Relaxed point defects in ZnAlSbTe (R3m)

Each is one defect in a periodic cell, named by the atoms that it adds and removes. Nearby atoms may have rearranged, and its site needn't be the most stable one. Unless it was free, the lattice is the bulk crystal's, which may come from another functional.

V in place of one Al atom (Al11Sb12Te12VZn12, charge +2), relaxed in HSE06:
48
Lattice="-8.6607 2.5001 -7.0657 -2.1652 -8.7504 -7.0657 -10.8258 1.2501 7.0657" pbc="T T T"
Sb -10.789 -6.231 -11.506
Al -10.843 -3.726 -10.666
Te -4.32 -7.5 -8.013
Te -15.137 -3.752 -7.966
Te -6.519 -3.769 -7.992
Te -10.813 -3.733 -8.003
Te -8.649 0 -8.014
Zn -17.268 -5.058 -7.065
Zn -12.946 -5.021 -7.131
Zn -8.682 -5.018 -7.107
Zn -4.35 -5.011 -7.072
Zn -6.508 -1.27 -7.074
Zn -15.142 -1.245 -7.059
Zn -10.828 -1.237 -7.075
Zn -8.721 2.46 -7.045
Sb -17.296 -5.015 -4.454
Sb -4.359 -4.997 -4.462
Sb -15.18 -1.267 -4.455
Sb -6.502 -1.28 -4.463
Sb -19.483 -1.227 -4.456
Sb -10.835 -1.238 -4.466
Sb -12.984 2.483 -4.467
Sb -12.873 -5.086 -4.443
Sb -8.694 -5.02 -4.405
Al -15.144 -6.304 -3.587
Al -6.471 -6.307 -3.553
Al -17.341 -2.515 -3.59
Al -12.988 -2.484 -3.601
Al -8.693 -2.451 -3.554
Al -4.341 -2.51 -3.582
Al -15.137 1.238 -3.601
Al -6.482 1.22 -3.6
Al -10.803 1.261 -3.615
V -10.78 -6.229 -3.495
Te -10.819 -6.254 -0.961
Te -13.013 -2.516 -0.96
Te -15.174 1.23 -0.96
Te -8.651 -2.488 -0.901
Te -4.326 -2.504 -0.94
Te -10.826 1.245 -0.95
Te -6.47 1.246 -0.937
Zn -8.653 0.041 -0.063
Zn -10.844 -3.688 -0.002
Zn -13.003 -0.014 -0.043
Zn -4.318 -0.017 -0.011
Sb -13.009 -0.015 2.569
Sb -8.673 0.139 2.625
Al -10.863 -1.219 3.48

V in place of one Al atom (Al11Sb12Te12VZn12, charge -4, atomic moments summing to 3 μB), relaxed in HSE06:
48
Lattice="-8.6607 2.5001 -7.0657 -2.1652 -8.7504 -7.0657 -10.8258 1.2501 7.0657" pbc="T T T"
Zn -10.805 -6.246 -14.029
Sb -10.856 -6.274 -11.421
Al -10.823 -3.739 -10.647
Te -15.221 -3.75 -8.102
Te -4.299 -7.515 -7.999
Te -10.843 -3.765 -8.007
Te -6.455 -3.738 -8.037
Te -8.649 0.018 -7.999
Zn -13.09 -4.957 -7.072
Zn -8.619 -4.978 -7.056
Zn -10.814 -1.259 -7.07
Zn -17.332 -4.979 -6.986
Sb -8.801 -5.074 -4.482
Sb -12.925 -4.978 -4.503
Sb -15.152 -1.253 -4.456
Sb -10.831 -1.262 -4.454
Sb -13.007 2.506 -4.455
Sb -17.292 -5.044 -4.372
Sb -4.312 -4.969 -4.448
Sb -6.453 -1.253 -4.446
Sb -19.512 -1.217 -4.377
Al -6.561 -6.185 -3.732
Al -8.64 -2.577 -3.736
Al -17.32 -2.5 -3.656
Al -12.993 -2.533 -3.674
Al -15.182 1.262 -3.672
Al -15.041 -6.201 -3.618
Al -4.256 -2.459 -3.623
Al -10.872 1.23 -3.589
Al -6.475 1.249 -3.579
V -10.919 -6.32 -3.388
Te -8.688 -2.563 -1.04
Te -12.954 -2.509 -0.979
Te -4.332 -2.509 -0.96
Te -15.141 1.278 -0.978
Te -10.845 1.235 -0.939
Te -6.51 1.232 -0.941
Te -10.829 -6.258 -0.736
Zn -6.541 -3.778 -0.006
Zn -15.116 -3.743 -0.002
Zn -8.671 -0.112 -0.012
Zn -17.289 0.017 0
Zn -13.015 -0.019 0.011
Zn -4.327 0.005 -0.006
Zn -10.811 -3.775 0.074
Sb -12.941 0.022 2.637
Sb -8.612 0.02 2.557
Al -10.728 -1.189 3.449

V in place of one Al atom (Al11Sb12Te12VZn12, charge -3, atomic moments summing to 3.2 μB), relaxed in HSE06:
48
Lattice="-8.6607 2.5001 -7.0657 -2.1652 -8.7504 -7.0657 -10.8258 1.2501 7.0657" pbc="T T T"
Zn -10.814 -6.251 -14.027
Sb -10.871 -6.281 -11.422
Al -10.812 -3.752 -10.63
Te -15.21 -3.752 -8.083
Te -6.418 -3.713 -8.071
Te -4.313 -7.516 -8.003
Te -10.853 -3.777 -7.99
Te -8.657 0.01 -7.999
Zn -8.595 -4.967 -7.122
Zn -10.818 -1.266 -7.073
Zn -17.368 -4.98 -7.025
Zn -13.083 -4.981 -7.031
Sb -8.652 -4.999 -4.564
Sb -12.966 -5.042 -4.459
Sb -10.825 -1.285 -4.456
Sb -15.117 -1.231 -4.459
Sb -13.019 2.508 -4.455
Sb -17.336 -5.017 -4.408
Sb -4.287 -4.996 -4.445
Sb -19.501 -1.256 -4.408
Sb -6.459 -1.226 -4.441
Al -6.523 -6.196 -3.698
Al -12.983 -2.571 -3.652
Al -8.626 -2.557 -3.693
Al -17.282 -2.481 -3.667
Al -15.217 1.289 -3.654
Al -15.132 -6.211 -3.621
Al -4.283 -2.482 -3.612
Al -10.89 1.21 -3.577
Al -6.489 1.256 -3.567
V -10.744 -6.19 -3.446
Te -12.958 -2.511 -0.97
Te -8.683 -2.549 -1.012
Te -4.33 -2.509 -0.959
Te -15.144 1.275 -0.971
Te -10.841 1.237 -0.929
Te -6.524 1.231 -0.928
Te -10.868 -6.281 -0.788
Zn -15.113 -3.753 -0.001
Zn -10.825 -3.807 0.039
Zn -6.528 -3.771 -0.008
Zn -8.684 -0.091 0.041
Zn -17.293 0.028 0.003
Zn -13.011 -0.017 0
Zn -4.336 0.003 -0.007
Sb -12.964 0.01 2.626
Sb -8.683 0.053 2.614
Al -10.773 -1.249 3.449

Br in place of one Te atom (Al12BrSb12Te11Zn12, charge -1), relaxed in r2SCAN+rVV10:
48
Lattice="-8.6607 2.5001 -7.0657 -2.1652 -8.7504 -7.0657 -10.8258 1.2501 7.0657" pbc="T T T"
Sb -10.782 -6.231 -11.934
Al -10.871 -3.872 -10.731
Te -4.394 -7.512 -7.998
Te -10.773 -3.79 -8.046
Te -6.506 -3.757 -7.959
Te -14.971 -3.746 -8.002
Te -8.699 -0.06 -7.998
Zn -4.341 -5.028 -7.07
Zn -10.854 -1.311 -7.078
Zn -15.154 -1.248 -7.057
Zn -6.518 -1.25 -7.062
Zn -16.985 -5.059 -6.951
Zn -12.861 -5.061 -7.049
Zn -8.675 -5.004 -6.886
Sb -4.367 -5.008 -4.461
Sb -10.823 -1.261 -4.47
Sb -6.518 -1.281 -4.455
Sb -13 2.509 -4.474
Sb -17.37 -5.023 -4.414
Sb -12.979 -5.045 -4.437
Sb -19.533 -1.284 -4.415
Sb -15.174 -1.26 -4.44
Sb -8.935 -5.162 -4.273
Al -10.727 1.307 -3.764
Al -6.617 1.269 -3.664
Al -15.194 -6.218 -3.575
Al -6.586 -6.217 -3.616
Al -8.675 -2.599 -3.619
Al -17.343 -2.513 -3.569
Al -12.988 -2.525 -3.617
Al -4.318 -2.496 -3.615
Al -15.176 1.265 -3.617
Al -11.293 -6.52 -2.957
Zn -12.732 -7.36 -1.032
Te -10.807 1.254 -1.04
Te -6.51 1.319 -0.98
Te -12.973 -2.525 -0.943
Te -4.323 -2.495 -0.944
Te -8.562 -2.343 -0.942
Te -15.167 1.275 -0.943
Br -10 -5.769 -0.706
Zn -12.972 0.01 -0.016
Zn -4.402 0.011 -0.016
Zn -8.642 0.134 0.02
Zn -10.705 -3.419 0.116
Sb -12.964 0.013 2.605
Sb -8.694 0.03 2.629
Al -10.815 -1.303 3.491

Br in place of one Te atom (Al12BrSb12Te11Zn12, charge -3), relaxed in r2SCAN+rVV10:
48
Lattice="-8.6607 2.5001 -7.0657 -2.1652 -8.7504 -7.0657 -10.8258 1.2501 7.0657" pbc="T T T"
Sb -10.971 -6.336 -11.388
Al -10.696 -3.738 -10.77
Te -4.538 -7.49 -8.059
Te -6.438 -3.713 -8.087
Te -8.767 -0.19 -8.067
Zn -17.44 -4.689 -8.039
Te -10.767 -3.843 -8.045
Te -14.888 -3.713 -7.946
Zn -8.545 -4.931 -7.048
Zn -10.872 -1.398 -7.023
Zn -9.34 2.107 -6.861
Zn -12.847 -5.065 -6.832
Sb -17.31 -4.935 -4.818
Sb -4.249 -4.987 -4.483
Sb -15.126 -1.237 -4.479
Sb -6.444 -1.178 -4.49
Sb -8.569 -4.944 -4.436
Sb -10.829 -1.301 -4.399
Sb -13.038 2.526 -4.403
Sb -12.739 -5.151 -4.2
Al -15.175 -6.158 -3.716
Al -17.333 -2.514 -3.731
Al -6.416 1.36 -3.697
Al -13.022 -2.584 -3.588
Al -4.301 -2.479 -3.601
Al -8.558 -2.443 -3.55
Al -15.244 1.261 -3.596
Al -6.401 -6.19 -3.546
Al -10.941 1.187 -3.443
Al -10.305 -5.948 -2.59
Te -6.543 1.348 -0.977
Zn -10.612 -4.032 -0.942
Te -12.954 -2.529 -0.936
Te -4.283 -2.472 -0.923
Te -8.492 -2.294 -0.886
Te -15.16 1.293 -0.943
Te -10.909 1.202 -0.798
Br -11.641 -6.773 -0.389
Zn -15.125 -3.749 -0.03
Zn -6.438 -3.719 -0.011
Zn -17.312 0.04 -0.039
Zn -4.477 0.036 0.036
Zn -13.123 -0.078 0.05
Zn -8.644 0.147 0.223
Sb -10.759 -3.791 2.24
Sb -12.968 0.012 2.636
Sb -8.666 0.287 2.855
Al -10.755 -1.322 3.336

Br in place of one Te atom (Al12BrSb12Te11Zn12, charge -2, atomic moments summing to 0.5 μB), relaxed in r2SCAN+rVV10:
48
Lattice="-8.6607 2.5001 -7.0657 -2.1652 -8.7504 -7.0657 -10.8258 1.2501 7.0657" pbc="T T T"
Sb -10.952 -6.33 -11.417
Al -10.711 -3.738 -10.778
Te -4.554 -7.494 -8.089
Te -10.776 -3.829 -8.061
Te -6.441 -3.724 -8.08
Te -8.768 -0.198 -8.09
Te -14.939 -3.729 -7.963
Zn -17.505 -4.609 -7.681
Zn -8.572 -4.947 -7.053
Zn -10.885 -1.384 -7.043
Zn -12.852 -5.069 -6.866
Zn -9.375 2.087 -6.874
Sb -17.309 -4.914 -4.794
Sb -4.248 -4.984 -4.505
Sb -15.113 -1.227 -4.473
Sb -6.438 -1.191 -4.509
Sb -8.573 -4.952 -4.433
Sb -10.814 -1.283 -4.423
Sb -13.014 2.523 -4.421
Sb -12.72 -5.117 -4.219
Al -15.141 -6.172 -3.733
Al -17.308 -2.493 -3.708
Al -6.423 1.337 -3.709
Al -6.391 -6.197 -3.569
Al -12.996 -2.558 -3.586
Al -4.295 -2.482 -3.61
Al -8.561 -2.441 -3.572
Al -15.212 1.274 -3.59
Al -10.917 1.196 -3.456
Al -10.353 -5.976 -2.666
Te -6.537 1.332 -0.992
Te -12.911 -2.559 -0.936
Te -4.301 -2.485 -0.939
Te -8.526 -2.332 -0.901
Te -15.176 1.346 -0.942
Te -10.902 1.201 -0.81
Zn -10.573 -4.107 -0.62
Br -11.694 -6.763 -0.478
Zn -15.107 -3.759 -0.054
Zn -17.308 0.041 -0.057
Zn -6.451 -3.731 -0.011
Zn -13.122 -0.069 0.013
Zn -4.475 0.014 0.024
Zn -8.646 0.144 0.199
Sb -10.744 -3.785 2.267
Sb -12.967 0.01 2.604
Sb -8.627 0.295 2.843
Al -10.745 -1.28 3.332

Br in place of one Te atom (Al25BrSb25Te24Zn25, charge +1), relaxed in r2SCAN+rVV10:
100
Lattice="-10.8258 -6.2503 7.0657 0 12.5006 7.0657 -10.8258 6.2503 -7.0657" pbc="T T T"
Zn -10.829 6.25 -7.052
Sb -10.823 6.252 -4.45
Al -12.985 5.004 -3.588
Al -8.662 5.005 -3.586
Al -10.823 8.748 -3.586
Te -19.491 1.249 -0.931
Te -2.164 1.248 -0.933
Te -15.16 1.25 -0.934
Te -10.826 1.265 -0.918
Te -6.493 1.254 -0.931
Te -17.324 4.998 -0.934
Te -12.993 5.001 -0.928
Te -8.657 5.003 -0.925
Te -4.33 4.996 -0.935
Te -15.147 8.746 -0.921
Te -6.504 8.747 -0.92
Te -10.824 8.754 -0.925
Te -12.988 12.503 -0.93
Te -8.665 12.507 -0.935
Te -10.828 16.255 -0.933
Zn -17.323 0.003 0.007
Zn -12.994 0.007 -0.004
Zn -8.66 0.015 0.002
Zn -4.333 0.003 0.007
Zn -19.486 3.749 0.007
Zn -15.158 3.75 -0.003
Zn -2.171 3.748 0.008
Zn -10.827 3.77 0.02
Zn -6.497 3.753 0.003
Zn -17.317 7.494 -0.003
Zn -12.978 7.493 0.016
Zn -8.673 7.495 0.024
Zn -4.342 7.489 0.001
Zn -15.147 11.247 0
Zn -6.511 11.249 -0.001
Zn -10.825 11.251 0.003
Zn -12.991 14.998 0.008
Zn -8.666 15 0.009
Sb -17.326 0 2.61
Sb -12.993 -0.01 2.599
Sb -8.656 -0.005 2.604
Sb -4.322 -0.001 2.61
Sb -19.489 3.746 2.61
Sb -15.172 3.742 2.602
Sb -6.473 3.743 2.608
Sb -2.158 3.746 2.611
Sb -10.826 3.754 2.64
Sb -17.331 7.504 2.6
Sb -12.988 7.501 2.636
Sb -8.654 7.505 2.642
Sb -4.317 7.505 2.604
Sb -15.16 11.259 2.602
Sb -10.823 11.274 2.608
Sb -6.484 11.26 2.603
Sb -12.988 15.009 2.61
Sb -8.66 15.009 2.612
Al -13.005 2.495 3.443
Al -8.645 2.499 3.447
Al -15.168 6.243 3.442
Al -6.48 6.243 3.448
Al -12.987 10.018 3.446
Al -8.659 10.021 3.447
Al -15.163 -1.241 3.474
Al -10.825 -1.246 3.464
Al -6.486 -1.239 3.475
Al -17.333 2.494 3.481
Al -4.314 2.493 3.48
Al -19.483 6.24 3.474
Al -2.168 6.239 3.478
Al -10.821 6.256 3.487
Al -17.315 9.999 3.467
Al -4.334 9.999 3.473
Al -15.143 13.755 3.475
Al -10.824 13.771 3.482
Al -6.505 13.756 3.477
Br -10.802 6.268 6.03
Te -10.827 -1.265 6.124
Te -12.983 2.475 6.111
Te -8.674 2.481 6.112
Te -15.174 6.272 6.11
Te -6.484 6.273 6.112
Te -17.334 10.008 6.127
Te -13.008 9.999 6.111
Te -8.637 10.007 6.11
Te -4.322 10.007 6.13
Zn -10.828 1.224 7.076
Zn -13.201 4.88 7.129
Zn -8.476 4.893 7.129
Zn -15.177 8.764 7.075
Zn -6.48 8.763 7.082
Zn -10.821 8.945 7.117
Sb -10.827 1.228 9.675
Sb -12.974 5.01 9.694
Sb -8.679 5.011 9.698
Sb -10.825 8.727 9.691
Sb -15.172 8.761 9.674
Sb -6.477 8.762 9.681
Al -10.827 3.715 10.546
Al -13.02 7.517 10.545
Al -8.632 7.518 10.548

Br in place of one Te atom (Al25BrSb25Te24Zn25, atomic moments summing to 0.4 μB), relaxed in r2SCAN+rVV10:
100
Lattice="-10.8258 -6.2503 7.0657 0 12.5006 7.0657 -10.8258 6.2503 -7.0657" pbc="T T T"
Sb -10.825 6.25 -4.457
Al -12.99 4.999 -3.592
Al -8.66 5 -3.593
Al -10.825 8.749 -3.59
Te -19.491 1.246 -0.932
Te -15.16 1.249 -0.939
Te -10.831 1.238 -0.935
Te -6.498 1.247 -0.936
Te -2.168 1.245 -0.933
Te -17.325 4.989 -0.942
Te -12.988 5.004 -0.932
Te -8.668 5.004 -0.931
Te -4.333 4.989 -0.941
Te -10.829 8.74 -0.929
Te -15.172 8.755 -0.939
Te -6.488 8.753 -0.942
Te -12.987 12.501 -0.939
Te -8.671 12.5 -0.939
Te -10.831 16.25 -0.937
Zn -10.83 3.744 0.004
Zn -6.505 3.748 -0.003
Zn -2.169 3.747 -0.002
Zn -15.153 3.75 -0.005
Zn -13.002 7.503 0.003
Zn -8.658 7.504 0.001
Zn -4.336 7.493 -0.005
Zn -10.83 11.244 -0.004
Zn -8.667 14.995 -0.001
Sb -17.322 0.001 2.605
Sb -12.989 -0.005 2.601
Sb -8.662 -0.006 2.601
Sb -4.327 0.001 2.606
Sb -19.488 3.75 2.603
Sb -15.154 3.747 2.599
Sb -6.495 3.742 2.603
Sb -2.161 3.749 2.603
Sb -10.827 3.76 2.612
Sb -17.321 7.504 2.601
Sb -12.983 7.494 2.61
Sb -8.664 7.498 2.607
Sb -4.329 7.503 2.6
Sb -15.163 11.248 2.597
Sb -6.488 11.248 2.597
Sb -10.828 11.256 2.604
Sb -12.989 15 2.605
Sb -8.66 15.001 2.605
Al -10.827 -1.255 3.462
Al -15.157 -1.247 3.467
Al -6.494 -1.247 3.468
Al -17.319 2.503 3.466
Al -12.99 2.499 3.459
Al -8.664 2.498 3.46
Al -4.328 2.502 3.47
Al -19.482 6.248 3.47
Al -15.155 6.248 3.458
Al -6.495 6.246 3.455
Al -2.17 6.248 3.47
Al -10.822 6.254 3.465
Al -17.323 10 3.472
Al -12.994 10 3.454
Al -8.66 10.003 3.451
Al -4.33 10 3.473
Al -15.152 13.746 3.467
Al -6.5 13.746 3.468
Al -10.825 13.752 3.472
Te -10.831 -1.248 6.123
Te -12.993 2.5 6.123
Te -8.667 2.5 6.124
Te -15.153 6.252 6.122
Br -10.813 6.28 6.102
Te -6.505 6.254 6.118
Te -17.325 9.995 6.137
Te -13 9.988 6.119
Te -8.656 9.989 6.115
Te -4.338 9.994 6.138
Zn -8.668 -2.5 7.063
Zn -10.833 1.247 7.067
Zn -6.502 1.243 7.061
Zn -17.327 5.002 7.056
Zn -13.075 4.957 7.104
Zn -8.585 4.961 7.1
Zn -4.333 5.004 7.056
Zn -15.165 8.745 7.071
Zn -6.498 8.746 7.076
Zn -2.171 8.745 7.066
Zn -10.828 8.833 7.1
Zn -17.323 12.496 7.065
Zn -12.997 12.492 7.061
Zn -8.666 12.494 7.061
Zn -4.337 12.495 7.067
Zn -0.005 12.496 7.069
Sb -10.825 1.237 9.671
Sb -12.985 5 9.684
Sb -8.669 4.999 9.682
Sb -10.828 8.734 9.684
Sb -15.162 8.753 9.674
Sb -6.492 8.752 9.679
Al -10.828 3.731 10.537
Al -13.006 7.502 10.541
Al -8.65 7.502 10.542

Br in place of one Te atom (Al12BrSb12Te11Zn12, charge -1), relaxed in HSE06:
48
Lattice="-8.6607 2.5001 -7.0657 -2.1652 -8.7504 -7.0657 -10.8258 1.2501 7.0657" pbc="T T T"
Sb -10.807 -6.24 -11.914
Al -10.862 -3.877 -10.73
Te -10.774 -3.792 -8.052
Te -4.396 -7.512 -7.998
Te -6.505 -3.759 -7.971
Te -14.985 -3.743 -8.023
Te -8.701 -0.055 -7.998
Zn -12.872 -5.056 -7.052
Zn -4.338 -5.027 -7.062
Zn -15.151 -1.251 -7.051
Zn -10.855 -1.313 -7.073
Zn -6.518 -1.248 -7.062
Zn -16.987 -5.061 -6.946
Zn -8.676 -5.006 -6.881
Sb -10.819 -1.263 -4.459
Sb -12.997 2.514 -4.458
Sb -17.366 -5.027 -4.4
Sb -12.975 -5.038 -4.438
Sb -4.357 -5.015 -4.447
Sb -19.531 -1.276 -4.404
Sb -15.17 -1.257 -4.425
Sb -6.521 -1.267 -4.449
Sb -8.936 -5.158 -4.263
Al -10.736 1.301 -3.752
Al -6.624 1.28 -3.663
Al -15.181 -6.216 -3.569
Al -6.586 -6.209 -3.625
Al -8.671 -2.597 -3.624
Al -17.341 -2.51 -3.572
Al -12.984 -2.524 -3.619
Al -4.324 -2.498 -3.62
Al -15.171 1.269 -3.616
Al -11.293 -6.524 -2.989
Zn -12.735 -7.358 -1.047
Te -12.973 -2.519 -0.951
Te -4.322 -2.497 -0.956
Te -8.565 -2.361 -0.955
Te -10.813 1.256 -1.043
Te -6.505 1.319 -0.985
Te -15.16 1.274 -0.948
Br -9.993 -5.772 -0.73
Zn -12.97 0.009 -0.011
Zn -4.401 0.007 -0.007
Zn -8.644 0.125 0.012
Zn -10.71 -3.431 0.116
Sb -12.968 0.012 2.618
Sb -8.686 0.025 2.623
Al -10.809 -1.291 3.496

Br in place of one Te atom (Al12BrSb12Te11Zn12, charge -3), relaxed in HSE06:
48
Lattice="-8.6607 2.5001 -7.0657 -2.1652 -8.7504 -7.0657 -10.8258 1.2501 7.0657" pbc="T T T"
Sb -10.889 -6.285 -11.245
Al -10.695 -3.691 -10.615
Zn -17.792 -4.698 -8.63
Te -10.859 -3.775 -7.956
Te -15.189 -3.726 -7.998
Te -6.398 -3.696 -8.036
Te -4.33 -7.499 -7.931
Te -8.657 -0.001 -7.93
Zn -8.57 -4.951 -7.192
Zn -15.129 -1.241 -7.064
Zn -13.087 -5.019 -6.981
Zn -10.813 -1.287 -6.994
Br -19.745 -3.899 -6.877
Zn -8.906 2.358 -6.756
Sb -17.266 -4.978 -4.564
Sb -8.514 -4.921 -4.614
Sb -19.439 -1.214 -4.558
Sb -15.147 -1.249 -4.458
Sb -12.921 -5.098 -4.383
Sb -4.24 -4.992 -4.414
Sb -10.825 -1.289 -4.374
Sb -6.442 -1.179 -4.415
Sb -13.026 2.519 -4.376
Al -15.184 -6.199 -3.555
Al -6.439 -6.185 -3.578
Al -13.022 -2.563 -3.565
Al -17.34 -2.512 -3.634
Al -8.574 -2.489 -3.581
Al -4.296 -2.481 -3.57
Al -15.227 1.249 -3.57
Al -6.379 1.335 -3.555
Al -10.905 1.206 -3.464
Al -10.528 -6.086 -3.374
Zn -10.778 -4.315 -1.569
Te -12.906 -2.545 -0.921
Te -8.647 -2.544 -0.934
Te -4.291 -2.479 -0.907
Te -6.533 1.234 -0.895
Te -15.152 1.333 -0.924
Te -10.898 1.209 -0.835
Zn -15.087 -3.711 0.034
Zn -17.255 0.034 0.033
Zn -13.094 -0.068 0.075
Zn -8.722 -0.072 0.076
Zn -4.354 0.028 0.07
Sb -12.961 0.018 2.693
Sb -8.708 0.105 2.675
Al -10.793 -1.298 3.51

Br in place of one Te atom (Al12BrSb12Te11Zn12, atomic moments summing to 0.4 μB), relaxed in HSE06:
48
Lattice="-8.6607 2.5001 -7.0657 -2.1652 -8.7504 -7.0657 -10.8258 1.2501 7.0657" pbc="T T T"
Sb -10.835 -6.257 -11.438
Al -10.83 -3.732 -10.656
Te -15.209 -3.745 -8.061
Te -6.465 -3.739 -8.051
Te -4.315 -7.502 -8.019
Te -10.841 -3.748 -8.015
Te -8.647 0.009 -8.018
Zn -13.034 -4.994 -7.09
Zn -8.644 -4.997 -7.142
Zn -10.831 -1.249 -7.077
Zn -17.242 -5.07 -6.985
Zn -8.791 2.423 -6.94
Sb -8.656 -4.999 -4.557
Sb -12.953 -5.023 -4.49
Sb -4.33 -4.999 -4.465
Sb -6.492 -1.254 -4.464
Sb -15.13 -1.238 -4.479
Sb -10.822 -1.249 -4.467
Sb -12.988 2.5 -4.466
Sb -17.303 -5.003 -4.403
Sb -19.476 -1.236 -4.404
Al -6.517 -6.235 -3.655
Al -8.657 -2.529 -3.655
Al -15.109 -6.249 -3.615
Al -17.279 -2.478 -3.623
Al -12.978 -2.526 -3.64
Al -4.325 -2.499 -3.613
Al -10.843 1.239 -3.578
Al -6.481 1.234 -3.59
Al -15.171 1.269 -3.638
Al -10.769 -6.216 -3.542
Te -12.992 -2.516 -0.974
Te -8.677 -2.547 -0.994
Te -4.334 -2.507 -0.962
Te -15.166 1.249 -0.972
Te -10.834 1.242 -0.935
Te -6.498 1.229 -0.95
Br -10.862 -6.272 -0.496
Zn -15.157 -3.752 -0.008
Zn -6.505 -3.759 -0.02
Zn -17.318 -0.009 -0.007
Zn -12.997 -0.011 -0.007
Zn -8.674 -0.041 -0.017
Zn -4.331 -0.014 -0.011
Zn -10.839 -3.649 0.08
Sb -12.991 -0.003 2.605
Sb -8.659 0.043 2.582
Al -10.799 -1.213 3.451

Br in place of one Te atom (Al12BrSb12Te11Zn12, charge -2, atomic moments summing to 0.4 μB), relaxed in HSE06:
48
Lattice="-8.6607 2.5001 -7.0657 -2.1652 -8.7504 -7.0657 -10.8258 1.2501 7.0657" pbc="T T T"
Sb -10.943 -6.32 -11.418
Al -10.711 -3.736 -10.775
Te -4.554 -7.494 -8.095
Te -10.777 -3.829 -8.066
Te -6.445 -3.723 -8.09
Te -8.767 -0.205 -8.098
Te -14.945 -3.729 -7.976
Zn -17.506 -4.61 -7.677
Zn -8.574 -4.955 -7.053
Zn -10.888 -1.386 -7.037
Zn -12.858 -5.068 -6.864
Zn -9.379 2.081 -6.875
Sb -17.308 -4.918 -4.778
Sb -19.405 -1.285 -4.778
Sb -4.247 -4.985 -4.497
Sb -15.11 -1.226 -4.462
Sb -6.437 -1.187 -4.496
Sb -8.571 -4.95 -4.431
Sb -10.817 -1.283 -4.408
Sb -13.014 2.523 -4.408
Sb -12.721 -5.125 -4.219
Al -15.137 -6.164 -3.73
Al -17.306 -2.494 -3.709
Al -6.424 1.34 -3.709
Al -6.396 -6.194 -3.572
Al -12.995 -2.569 -3.587
Al -4.288 -2.478 -3.619
Al -8.56 -2.443 -3.572
Al -15.217 1.279 -3.59
Al -10.905 1.204 -3.462
Al -10.354 -5.975 -2.679
Te -4.302 -2.485 -0.954
Te -6.538 1.323 -1.001
Te -12.912 -2.553 -0.947
Te -8.53 -2.334 -0.911
Te -15.165 1.344 -0.948
Te -10.904 1.205 -0.822
Zn -10.575 -4.108 -0.616
Br -11.701 -6.768 -0.492
Zn -15.109 -3.755 -0.054
Zn -17.303 0.04 -0.053
Zn -6.455 -3.733 -0.01
Zn -13.115 -0.069 0.02
Zn -4.475 0.012 0.029
Zn -8.652 0.142 0.201
Sb -12.958 0.021 2.616
Sb -8.634 0.293 2.846
Al -10.745 -1.279 3.333
